Relaxed structures from a DFT study of the Σ83 (992)[1-10] symmetric tilt grain boundary in bcc Ta

They can include metastable forms and reference structures, such as a clean host or a free molecule. Learned potentials proposed many of the starting structures, and made any amorphous part.

The cleaved cell (Ta102), relaxed in r2SCAN:
102
Lattice="4.6737 0 0 0 15.0542 0 0 0 39.3717" pbc="T T F"
Ta 2.338 2.009 6.943
Ta 0.001 3.646 7.1
Ta 2.338 5.128 7.372
Ta 0.001 6.784 7.694
Ta 2.338 8.369 7.936
Ta 0.001 9.94 8.147
Ta 2.338 11.56 8.322
Ta 0.001 13.165 8.476
Ta 2.338 14.801 8.679
Ta 0.001 1.448 8.794
Ta 2.338 3.14 9.304
Ta 0.001 4.78 9.609
Ta 2.338 6.417 9.892
Ta 0.001 8.025 10.187
Ta 2.338 9.617 10.418
Ta 0.001 11.229 10.595
Ta 2.338 12.855 10.733
Ta 0.001 14.494 10.898
Ta 2.338 1.057 11.142
Ta 0.001 2.719 11.49
Ta 2.338 4.425 11.831
Ta 0.001 6.071 12.232
Ta 2.338 7.684 12.538
Ta 0.001 9.266 12.794
Ta 2.338 10.882 12.939
Ta 0.001 12.521 13.044
Ta 2.338 14.134 13.141
Ta 0.001 0.736 13.447
Ta 2.338 2.435 13.606
Ta 0.001 3.859 14.129
Ta 2.338 5.508 14.413
Ta 0.001 7.329 14.976
Ta 2.338 9.052 15.245
Ta 0.001 10.702 15.269
Ta 2.338 12.341 15.335
Ta 2.338 0.665 15.466
Ta 0.001 13.993 15.499
Ta 2.338 3.285 16.59
Ta 0.001 4.83 16.642
Ta 2.338 6.612 16.731
Ta 0.001 1.558 16.833
Ta 2.338 14.187 17.533
Ta 0.001 9.206 17.644
Ta 0.001 12.419 17.636
Ta 2.338 10.864 17.708
Ta 0.001 6.445 18.757
Ta 2.338 8.145 18.78
Ta 2.338 4.805 18.957
Ta 2.338 1.521 19.07
Ta 0.001 3.182 19.056
Ta 0.001 14.871 19.358
Ta 2.338 13.088 19.886
Ta 0.001 11.454 20.133
Ta 2.338 9.998 20.577
Ta 0.001 8.306 20.795
Ta 2.338 6.633 21.113
Ta 0.001 5.01 21.254
Ta 2.338 3.363 21.379
Ta 0.001 1.752 21.551
Ta 2.338 0.178 21.801
Ta 0.001 13.624 22.074
Ta 2.338 11.989 22.46
Ta 0.001 10.329 22.773
Ta 2.338 8.66 23.079
Ta 0.001 7.015 23.326
Ta 2.338 5.352 23.549
Ta 0.001 3.714 23.726
Ta 2.338 2.102 23.941
Ta 0.001 0.502 24.175
Ta 2.338 13.967 24.443
Ta 0.001 12.339 24.725
Ta 2.338 10.686 25.025
Ta 0.001 9.036 25.335
Ta 2.338 7.379 25.597
Ta 0.001 5.729 25.822
Ta 2.338 4.105 26.074
Ta 0.001 2.488 26.274
Ta 2.338 0.872 26.518
Ta 0.001 14.309 26.787
Ta 2.338 12.676 27.044
Ta 0.001 11.04 27.335
Ta 2.338 9.389 27.607
Ta 0.001 7.719 27.89
Ta 2.338 6.096 28.152
Ta 0.001 4.485 28.381
Ta 2.338 2.858 28.596
Ta 0.001 1.243 28.84
Ta 2.338 14.672 29.079
Ta 0.001 13.048 29.347
Ta 2.338 11.406 29.625
Ta 0.001 9.761 29.864
Ta 2.338 8.126 30.1
Ta 2.338 4.767 30.647
Ta 0.001 6.443 30.552
Ta 0.001 3.186 30.874
Ta 2.338 1.583 31.068
Ta 0.001 14.999 31.31
Ta 2.338 13.394 31.552
Ta 0.001 11.778 31.791
Ta 2.338 10.095 32.09
Ta 0.001 8.601 32.331
Ta 2.338 6.967 32.429

The cleaved cell (Ta102), relaxed in r2SCAN:
102
Lattice="4.6737 0 0 0 15.0542 0 0 0 39.3717" pbc="T T F"
Ta 2.338 9.18 6.999
Ta 0.001 10.814 7.085
Ta 2.338 12.309 7.321
Ta 0.001 14 7.602
Ta 2.338 0.579 7.823
Ta 0.001 2.196 8.067
Ta 2.338 3.845 8.306
Ta 0.001 5.456 8.527
Ta 2.338 7.016 8.783
Ta 0.001 8.681 8.887
Ta 2.338 10.35 9.328
Ta 0.001 11.98 9.54
Ta 2.338 13.63 9.755
Ta 0.001 0.232 10.014
Ta 2.338 1.875 10.272
Ta 0.001 3.514 10.529
Ta 2.338 5.128 10.809
Ta 0.001 6.748 11.052
Ta 2.338 8.342 11.311
Ta 0.001 9.935 11.573
Ta 2.338 11.583 11.81
Ta 0.001 13.233 12.033
Ta 2.338 14.895 12.291
Ta 0.001 1.505 12.538
Ta 2.338 3.151 12.833
Ta 0.001 4.805 13.129
Ta 2.338 6.421 13.403
Ta 0.001 7.989 13.694
Ta 2.338 9.581 13.917
Ta 0.001 11.198 14.132
Ta 2.338 12.839 14.32
Ta 0.001 14.499 14.533
Ta 2.338 1.101 14.774
Ta 0.001 2.784 15.082
Ta 2.338 4.451 15.397
Ta 0.001 6.077 15.785
Ta 2.338 7.683 16.068
Ta 0.001 9.252 16.332
Ta 2.338 10.856 16.496
Ta 0.001 12.497 16.613
Ta 2.338 14.124 16.735
Ta 0.001 0.756 17.051
Ta 2.338 2.46 17.25
Ta 0.001 3.901 17.705
Ta 2.338 5.528 17.98
Ta 0.001 7.324 18.526
Ta 2.338 9.033 18.805
Ta 0.001 10.692 18.819
Ta 2.338 12.324 18.908
Ta 2.338 0.626 19.054
Ta 0.001 13.971 19.098
Ta 2.338 3.297 20.154
Ta 0.001 4.848 20.219
Ta 0.001 1.604 20.326
Ta 2.338 6.63 20.323
Ta 0.001 9.113 21.084
Ta 2.338 14.156 21.116
Ta 0.001 12.371 21.216
Ta 2.338 10.816 21.277
Ta 0.001 6.437 22.34
Ta 2.338 8.156 22.383
Ta 2.338 4.791 22.529
Ta 2.338 1.502 22.634
Ta 0.001 3.154 22.619
Ta 0.001 14.854 22.9
Ta 2.338 13.062 23.458
Ta 0.001 11.434 23.73
Ta 2.338 9.992 24.19
Ta 0.001 8.284 24.388
Ta 2.338 6.599 24.695
Ta 0.001 4.976 24.818
Ta 2.338 3.333 24.931
Ta 0.001 1.716 25.108
Ta 2.338 0.14 25.381
Ta 0.001 13.591 25.654
Ta 2.338 11.975 26.054
Ta 0.001 10.319 26.345
Ta 2.338 8.641 26.649
Ta 0.001 6.996 26.897
Ta 2.338 5.332 27.105
Ta 0.001 3.686 27.294
Ta 2.338 2.058 27.497
Ta 0.001 0.437 27.755
Ta 2.338 13.92 28.047
Ta 0.001 12.315 28.337
Ta 2.338 10.668 28.62
Ta 0.001 9.043 28.913
Ta 2.338 7.395 29.152
Ta 0.001 5.742 29.383
Ta 2.338 4.085 29.607
Ta 0.001 2.449 29.803
Ta 2.338 0.839 30.022
Ta 0.001 14.23 30.484
Ta 2.338 12.575 30.604
Ta 0.001 11.004 30.879
Ta 2.338 9.379 31.103
Ta 0.001 7.72 31.35
Ta 2.338 6.082 31.575
Ta 0.001 4.462 31.778
Ta 2.338 2.781 32.048
Ta 0.001 1.295 32.275
Ta 2.338 14.736 32.372
